Relaxed surfaces of BaAu11Zn (C2/m)

Miller indices refer to the conventional cell with roughly a = 5.6 Å, b = 13.3 Å, c = 7.4 Å, beta = 109.0°. A slab's termination, or an adsorbate's site, needn't be the most stable one. Unless it was free, the lattice is the bulk crystal's, which may come from another functional.

A (001) slab (44 Au, 4 Ba and 4 Zn atoms), relaxed in RPBE with the first 36 atoms held:
52
Lattice="5.6274 0 0 0 13.4475 0 0 0 28.3067" pbc="T T F"
Ba 1.016 0 6.699
Au 2.43 3.368 6.712
Au 5.244 3.357 6.713
Ba 3.836 6.724 6.699
Au 2.43 10.079 6.712
Au 5.244 10.091 6.713
Au 3.849 1.433 8.248
Au 1.036 5.293 8.243
Au 1.036 8.154 8.243
Au 3.849 12.015 8.248
Au 0.981 2.369 9.168
Au 3.799 4.351 9.172
Au 3.799 9.096 9.172
Au 0.981 11.079 9.168
Au 2.169 0 10.192
Zn 4.982 0 10.192
Zn 2.169 6.724 10.192
Au 4.982 6.724 10.192
Au 3.328 2.394 11.257
Au 0.514 4.33 11.257
Au 0.514 9.117 11.257
Au 3.328 11.054 11.257
Au 0.473 1.477 12.072
Au 3.287 5.247 12.072
Au 3.287 8.201 12.072
Au 0.473 11.971 12.072
Ba 3.322 0 13.735
Au 1.915 3.362 13.735
Au 4.728 3.362 13.735
Ba 0.508 6.724 13.735
Au 1.915 10.086 13.735
Au 4.728 10.086 13.735
Au 0.543 1.477 15.397
Au 3.357 5.247 15.397
Au 3.357 8.201 15.397
Au 0.543 11.971 15.397
Au 3.308 2.437 16.13
Au 0.511 4.332 16.081
Au 0.511 9.116 16.081
Au 3.308 11.011 16.13
Au 1.635 6.724 17.286
Zn 4.523 6.724 17.501
Zn 0.268 0 17.704
Au 3.142 0 17.698
Au 1.653 2.247 18.517
Au 1.653 11.201 18.517
Au 4.535 2.241 18.697
Au 3.1 4.733 18.738
Au 3.1 8.714 18.738
Au 4.535 11.206 18.697
Au 0.257 4.723 18.872
Au 0.257 8.724 18.872

A (001) slab with H added as an adsorbate (44 Au, 4 Ba, 1 H and 4 Zn atoms), relaxed in RPBE with the first 38 atoms held:
53
Lattice="5.6274 0 0 0 13.4475 0 0 0 28.3067" pbc="T T F"
Au 0.283 4.751 6.83
Au 0.283 8.696 6.83
Au 4.558 2.267 7.04
Au 3.127 4.756 7.004
Au 3.127 8.691 7.004
Au 4.558 11.181 7.04
Au 1.668 2.261 7.227
Au 1.668 11.186 7.227
Au 3.173 0 7.971
Zn 0.297 0 8.099
Zn 4.55 6.724 8.309
Au 1.671 6.724 8.474
Au 3.315 2.394 9.595
Au 0.502 4.33 9.595
Au 0.502 9.117 9.595
Au 3.315 11.054 9.595
Au 0.543 1.477 10.41
Au 3.357 5.247 10.41
Au 3.357 8.201 10.41
Au 0.543 11.971 10.41
Ba 3.322 0 12.072
Au 1.915 3.362 12.072
Au 4.728 3.362 12.072
Ba 0.508 6.724 12.072
Au 1.915 10.086 12.072
Au 4.728 10.086 12.072
Au 0.473 1.477 13.735
Au 3.287 5.247 13.735
Au 3.287 8.201 13.735
Au 0.473 11.971 13.735
Au 3.328 2.394 14.549
Au 0.514 4.33 14.549
Au 0.514 9.117 14.549
Au 3.328 11.054 14.549
Au 2.169 0 15.614
Zn 4.982 0 15.614
Zn 2.169 6.724 15.614
Au 4.982 6.724 15.614
Au 0.99 2.345 16.634
Au 3.819 4.357 16.642
Au 3.779 9.074 16.651
Au 1.122 11.002 16.833
Au 3.933 11.878 17.425
Au 1.059 5.297 17.582
Au 1.057 8.159 17.573
Au 3.878 1.301 17.668
Au 2.45 3.32 19.057
Au 5.263 3.321 19.067
Ba 3.863 6.682 19.136
Ba 1.05 13.438 19.134
Au 5.281 10.031 19.222
Au 2.41 9.911 19.366
H 3.868 10.02 20.363

A (001) slab with H added as an adsorbate (44 Au, 4 Ba, 1 H and 4 Zn atoms), relaxed in RPBE with the first 36 atoms held:
53
Lattice="5.6274 0 0 0 13.4475 0 0 0 28.3067" pbc="T T F"
Ba 1.016 0 6.699
Au 2.43 3.368 6.712
Au 5.244 3.357 6.713
Ba 3.836 6.724 6.699
Au 2.43 10.079 6.712
Au 5.244 10.091 6.713
Au 3.849 1.433 8.248
Au 1.036 5.293 8.243
Au 1.036 8.154 8.243
Au 3.849 12.015 8.248
Au 0.981 2.369 9.168
Au 3.799 4.351 9.172
Au 3.799 9.096 9.172
Au 0.981 11.079 9.168
Au 2.169 0 10.192
Zn 4.982 0 10.192
Zn 2.169 6.724 10.192
Au 4.982 6.724 10.192
Au 3.328 2.394 11.257
Au 0.514 4.33 11.257
Au 0.514 9.117 11.257
Au 3.328 11.054 11.257
Au 0.473 1.477 12.072
Au 3.287 5.247 12.072
Au 3.287 8.201 12.072
Au 0.473 11.971 12.072
Ba 3.322 0 13.735
Au 1.915 3.362 13.735
Au 4.728 3.362 13.735
Ba 0.508 6.724 13.735
Au 1.915 10.086 13.735
Au 4.728 10.086 13.735
Au 0.543 1.477 15.397
Au 3.357 5.247 15.397
Au 3.357 8.201 15.397
Au 0.543 11.971 15.397
Au 3.337 2.454 16.127
Au 0.526 9.102 16.08
Au 3.303 11.027 16.134
Au 0.493 4.302 16.153
Au 1.654 6.68 17.282
Zn 4.538 6.745 17.431
Au 3.131 0.007 17.735
Zn 0.303 13.446 17.695
Au 1.717 2.322 18.488
Au 1.671 11.19 18.543
Au 4.608 2.215 18.637
Au 3.111 8.695 18.725
Au 4.553 11.199 18.683
Au 0.273 8.713 18.858
Au 0.235 4.81 18.977
Au 3.012 4.863 19.041
H 4.447 4.716 20.05

A (001) slab with H added as an adsorbate (44 Au, 4 Ba, 1 H and 4 Zn atoms), relaxed in RPBE with the first 38 atoms held:
53
Lattice="5.6274 0 0 0 13.4475 0 0 0 28.3067" pbc="T T F"
Au 0.283 4.751 6.83
Au 0.283 8.696 6.83
Au 4.558 2.267 7.04
Au 3.127 4.756 7.004
Au 3.127 8.691 7.004
Au 4.558 11.181 7.04
Au 1.668 2.261 7.227
Au 1.668 11.186 7.227
Au 3.173 0 7.971
Zn 0.297 0 8.099
Zn 4.55 6.724 8.309
Au 1.671 6.724 8.474
Au 3.315 2.394 9.595
Au 0.502 4.33 9.595
Au 0.502 9.117 9.595
Au 3.315 11.054 9.595
Au 0.543 1.477 10.41
Au 3.357 5.247 10.41
Au 3.357 8.201 10.41
Au 0.543 11.971 10.41
Ba 3.322 0 12.072
Au 1.915 3.362 12.072
Au 4.728 3.362 12.072
Ba 0.508 6.724 12.072
Au 1.915 10.086 12.072
Au 4.728 10.086 12.072
Au 0.473 1.477 13.735
Au 3.287 5.247 13.735
Au 3.287 8.201 13.735
Au 0.473 11.971 13.735
Au 3.328 2.394 14.549
Au 0.514 4.33 14.549
Au 0.514 9.117 14.549
Au 3.328 11.054 14.549
Au 2.169 0 15.614
Zn 4.982 0 15.614
Zn 2.169 6.724 15.614
Au 4.982 6.724 15.614
Au 1.065 2.403 16.647
Au 3.837 4.374 16.644
Au 3.937 9.165 16.7
Au 0.906 11.116 16.722
Au 1.115 8.258 17.454
Au 3.895 1.457 17.555
Au 3.916 12.034 17.591
Au 1.094 5.432 17.698
Ba 1.06 0.069 19.133
Au 2.491 3.424 19.09
Au 5.301 3.406 19.063
Au 2.38 10.175 19.071
Ba 3.928 6.821 19.172
Au 5.179 10.129 19.294
H 5.29 9.315 20.712

A (001) slab (44 Au, 4 Ba and 4 Zn atoms), relaxed in RPBE with the first 38 atoms held:
52
Lattice="5.6274 0 0 0 13.4475 0 0 0 28.3067" pbc="T T F"
Au 0.283 4.751 6.83
Au 0.283 8.696 6.83
Au 4.558 2.267 7.04
Au 3.127 4.756 7.004
Au 3.127 8.691 7.004
Au 4.558 11.181 7.04
Au 1.668 2.261 7.227
Au 1.668 11.186 7.227
Au 3.173 0 7.971
Zn 0.297 0 8.099
Zn 4.55 6.724 8.309
Au 1.671 6.724 8.474
Au 3.315 2.394 9.595
Au 0.502 4.33 9.595
Au 0.502 9.117 9.595
Au 3.315 11.054 9.595
Au 0.543 1.477 10.41
Au 3.357 5.247 10.41
Au 3.357 8.201 10.41
Au 0.543 11.971 10.41
Ba 3.322 0 12.072
Au 1.915 3.362 12.072
Au 4.728 3.362 12.072
Ba 0.508 6.724 12.072
Au 1.915 10.086 12.072
Au 4.728 10.086 12.072
Au 0.473 1.477 13.735
Au 3.287 5.247 13.735
Au 3.287 8.201 13.735
Au 0.473 11.971 13.735
Au 3.328 2.394 14.549
Au 0.514 4.33 14.549
Au 0.514 9.117 14.549
Au 3.328 11.054 14.549
Au 2.169 0 15.614
Zn 4.982 0 15.614
Zn 2.169 6.724 15.614
Au 4.982 6.724 15.614
Au 1.036 2.379 16.655
Au 3.855 4.344 16.658
Au 3.849 9.108 16.655
Au 1.035 11.06 16.653
Au 3.888 1.414 17.584
Au 1.075 5.302 17.589
Au 1.079 8.145 17.584
Au 3.898 12.008 17.568
Au 5.288 3.342 19.108
Au 2.473 3.365 19.111
Ba 3.878 6.72 19.129
Au 2.479 10.072 19.118
Au 5.294 10.088 19.122
Ba 1.061 13.445 19.128
